Relaxed structures: P42/mnm MoO2(100) on Im-3m W(110)

6 cells of MoO2(100) on 11 of W(110), with [001] along [1-12]; the film is strained by +2.1% and −4.7% in the plane and +0.2% along its normal. The learned potential PET-MAD placed the film on the substrate, for up to three pairs of terminations. DFT then relaxed up to 6 Å on each side of the interface, with the rest of the substrate held and the rest of the film rigid, and the same atoms of each slab alone.

The interface (30 Mo, 60 O and 66 W atoms), relaxed in r2SCAN+rVV10:
156
Lattice="0 7.7376 0 -10.0307 -2.5792 0 0 0 38.4" pbc="T T F"
W -9.118 -1.287 6.853
W -6.382 -1.287 6.853
W -7.294 1.292 6.853
W -4.559 1.292 6.853
W -1.823 1.292 6.853
W -8.206 3.872 6.853
W -5.47 3.872 6.853
W -2.735 3.871 6.853
W 0.001 3.871 6.853
W -3.647 6.451 6.853
W -0.911 6.451 6.853
W -10.03 -2.578 9.004
W -8.206 0.001 9.004
W -5.47 0.001 9.004
W -2.734 0.001 9.004
W -9.118 2.58 9.004
W -6.382 2.58 9.004
W -3.646 2.58 9.004
W -0.911 2.58 9.004
W -7.294 5.16 9.004
W -4.558 5.16 9.004
W -1.823 5.16 9.004
W -9.119 -1.29 11.232
W -6.383 -1.29 11.232
W -7.295 1.29 11.232
W -4.559 1.29 11.232
W -1.824 1.29 11.232
W -8.207 3.869 11.232
W -5.471 3.869 11.232
W -2.736 3.869 11.232
W 0 3.869 11.232
W -3.647 6.448 11.232
W -0.912 6.448 11.232
W -8.2 0 13.458
W -5.463 0.001 13.471
W -2.721 0.003 13.457
W -9.105 2.577 13.461
W -6.371 2.579 13.463
W -3.634 2.58 13.461
W -0.904 2.579 13.47
W -10.024 5.155 13.466
W -7.282 5.158 13.457
W -4.549 5.162 13.458
W -1.812 5.16 13.466
W -9.106 -1.303 15.678
W -6.375 -1.266 15.696
W -10.017 1.285 15.713
W -7.272 1.303 15.714
W -4.531 1.271 15.696
W -1.806 1.311 15.71
W -8.181 3.866 15.682
W -5.442 3.862 15.677
W -2.702 3.883 15.701
W -3.63 6.437 15.688
W -0.885 6.446 15.688
W -10.001 -2.565 17.902
W -8.219 -0.02 17.871
W -2.721 -0.022 17.867
W -0.85 2.547 17.95
W -9.071 2.598 17.939
W -6.244 2.59 17.856
W -3.611 2.609 17.918
W -7.277 5.163 17.9
W -4.572 5.189 17.872
W -5.454 -0.025 18.02
W -1.774 5.195 18.002
O -7.452 2.609 19.426
O -2.244 2.604 19.504
O -7.17 0.061 19.561
O -2.284 0.021 19.776
O -7.242 5.144 19.812
O -2.096 5.19 19.859
Mo -3.732 6.433 20.229
Mo -8.693 -1.252 20.29
Mo -3.708 1.342 20.334
Mo -8.789 3.889 20.347
Mo -8.692 1.285 20.419
Mo -3.652 3.888 20.414
O -4.857 0.003 21.319
O -9.89 0.009 21.353
O -9.859 2.583 21.428
O -4.869 2.615 21.36
O -9.909 5.183 21.358
O -4.869 5.168 21.359
O -7.367 1.327 21.809
O -7.412 -1.248 21.88
O -2.421 1.336 21.872
O -7.416 3.863 21.873
O -2.395 3.871 21.897
O -2.407 6.466 21.954
Mo -6.196 0.018 22.809
Mo -1.22 0.038 22.802
Mo -6.224 2.606 22.833
Mo -1.195 2.584 22.835
Mo -6.234 5.183 22.792
Mo -1.218 5.187 22.839
O -5.067 -1.267 23.904
O -5.06 1.31 23.905
O -0.047 1.312 23.916
O -5.07 3.889 23.904
O -0.058 3.881 23.919
O -0.064 6.472 23.916
O -7.565 0.029 24.223
O -7.564 2.594 24.234
O -7.565 5.176 24.232
O -2.547 0.029 24.253
O -2.545 2.597 24.25
O -2.539 5.169 24.259
Mo -8.706 -1.268 25.271
Mo -8.706 1.311 25.271
Mo -3.69 1.311 25.271
Mo -8.706 3.89 25.271
Mo -3.69 3.89 25.271
Mo -3.69 6.469 25.271
O -9.778 0.019 26.409
O -4.763 0.019 26.409
O -9.778 2.599 26.409
O -4.763 2.599 26.409
O -9.778 5.178 26.409
O -4.763 5.178 26.409
O -7.276 -1.272 26.642
O -7.276 1.307 26.642
O -2.26 1.307 26.642
O -7.276 3.886 26.642
O -2.26 3.886 26.642
O -2.26 6.465 26.642
Mo -6.179 0.016 27.694
Mo -1.164 0.016 27.694
Mo -6.179 2.595 27.694
Mo -1.164 2.595 27.694
Mo -6.179 5.175 27.694
Mo -1.164 5.175 27.694
O -5.132 -1.272 28.919
O -5.132 1.307 28.919
O -0.116 1.307 28.919
O -5.132 3.886 28.919
O -0.116 3.886 28.919
O -0.116 6.465 28.919
O -7.549 0.019 29.211
O -2.534 0.019 29.211
O -7.549 2.598 29.211
O -2.534 2.598 29.211
O -7.549 5.177 29.211
O -2.534 5.177 29.211
Mo -8.729 -1.271 30.108
Mo -8.729 1.308 30.108
Mo -3.714 1.308 30.108
Mo -8.729 3.887 30.108
Mo -3.714 3.887 30.108
Mo -3.714 6.466 30.108
O -8.856 0.018 31.5
O -3.841 0.018 31.5
O -8.856 2.597 31.5
O -3.841 2.597 31.5
O -8.856 5.176 31.5
O -3.841 5.176 31.5

The strained slab of P42/mnm MoO2(100) alone (30 Mo and 60 O atoms), relaxed in r2SCAN+rVV10:
90
Lattice="0 7.7376 0 -10.0307 -2.5792 0 0 0 25.6" pbc="T T F"
O -8.263 0.025 6.6
O -3.248 0.025 6.6
O -8.263 2.604 6.6
O -3.248 2.604 6.6
O -8.263 5.184 6.6
O -3.248 5.183 6.6
Mo -8.512 -1.265 7.986
Mo -8.512 1.315 7.986
Mo -3.497 1.315 7.986
Mo -8.512 3.894 7.986
Mo -3.497 3.894 7.986
Mo -3.497 6.473 7.986
O -9.784 0.025 8.757
O -4.768 0.025 8.757
O -9.784 2.604 8.757
O -4.768 2.604 8.757
O -9.784 5.184 8.757
O -4.768 5.184 8.757
O -7.133 -1.264 9.176
O -7.133 1.315 9.176
O -2.118 1.315 9.176
O -7.133 3.894 9.176
O -2.118 3.895 9.176
O -2.118 6.474 9.176
Mo -6.026 0.026 10.381
Mo -1.01 0.026 10.381
Mo -6.026 2.605 10.381
Mo -1.01 2.605 10.381
Mo -6.026 5.184 10.381
Mo -1.01 5.184 10.381
O -9.906 -1.265 11.405
O -9.906 1.314 11.405
O -4.891 1.314 11.405
O -9.906 3.894 11.405
O -4.891 3.894 11.405
O -4.891 6.473 11.405
O -7.402 0.025 11.691
O -2.386 0.025 11.691
O -7.402 2.604 11.691
O -2.386 2.604 11.691
O -7.402 5.183 11.691
O -2.386 5.183 11.691
Mo -8.515 -1.263 12.797
Mo -8.515 1.316 12.797
Mo -3.5 1.316 12.797
Mo -8.515 3.895 12.797
Mo -3.5 3.895 12.797
Mo -3.5 6.474 12.797
O -9.588 0.024 13.935
O -4.573 0.024 13.935
O -9.588 2.604 13.935
O -4.573 2.604 13.935
O -9.588 5.183 13.935
O -4.573 5.183 13.935
O -7.085 -1.267 14.169
O -7.085 1.312 14.169
O -2.07 1.312 14.169
O -7.085 3.891 14.169
O -2.07 3.891 14.169
O -2.07 6.47 14.169
Mo -5.989 0.022 15.221
Mo -0.974 0.022 15.221
Mo -5.989 2.601 15.221
Mo -0.974 2.601 15.221
Mo -5.989 5.18 15.221
Mo -0.974 5.18 15.221
O -9.957 -1.267 16.446
O -4.941 -1.267 16.446
O -9.957 1.312 16.446
O -4.941 1.312 16.446
O -9.957 3.891 16.446
O -4.941 3.891 16.446
O -7.359 0.024 16.737
O -2.344 0.024 16.737
O -7.359 2.603 16.737
O -2.344 2.603 16.737
O -7.359 5.182 16.737
O -2.344 5.182 16.737
Mo -8.539 -1.266 17.634
Mo -8.539 1.313 17.634
Mo -3.524 1.313 17.634
Mo -8.539 3.892 17.634
Mo -3.524 3.892 17.634
Mo -3.524 6.471 17.634
O -8.666 0.023 19.027
O -3.65 0.023 19.027
O -8.666 2.602 19.027
O -3.65 2.602 19.027
O -8.666 5.181 19.027
O -3.65 5.181 19.027
